Relaxed surfaces of CuBe2 (I4/mmm)

Miller indices refer to the conventional cell with roughly a = 2.6 Å, c = 7.9 Å. A slab's termination, or an adsorbate's site, needn't be the most stable one. Unless it was free, the lattice is the bulk crystal's, which may come from another functional.

A (103) slab (16 Be and 8 Cu atoms), relaxed in r2SCAN:
24
Lattice="2.6751 0 0 -1.3375 5.5085 0 0 0 27.0305" pbc="T T F"
Be 0 1.585 7.098
Cu 1.338 3.467 7.119
Be 0 5.299 7.156
Be 0 3.425 8.926
Be 1.338 5.214 8.903
Cu 1.338 1.564 8.967
Be 1.338 3.286 10.717
Be 0 1.499 10.819
Cu 0 5.153 10.774
Be 1.338 1.351 12.588
Cu 0 3.216 12.586
Be 1.338 5.081 12.63
Cu 0 1.281 14.445
Be 1.338 3.146 14.442
Be 0 4.924 14.401
Be 0 2.997 16.212
Be 1.338 1.21 16.314
Cu 1.338 4.852 16.257
Be 0 1.071 18.104
Cu 1.338 2.932 18.063
Be 0 4.79 18.127
Cu 1.338 1.029 19.912
Be 0 2.911 19.932
Be 1.338 4.706 19.875

A (001) slab (8 Be and 4 Cu atoms), relaxed in r2SCAN:
12
Lattice="2.6751 0 0 0 2.6751 0 0 0 28.0621" pbc="T T F"
Be 0 0 7.23
Cu 1.338 1.338 8.357
Be 0 0 9.682
Be 1.338 1.338 10.872
Cu 0 0 12.148
Be 1.338 1.338 13.443
Be 0 0 14.619
Cu 1.338 1.338 15.914
Be 0 0 17.19
Be 1.338 1.338 18.381
Cu 0 0 19.705
Be 1.338 1.338 20.832
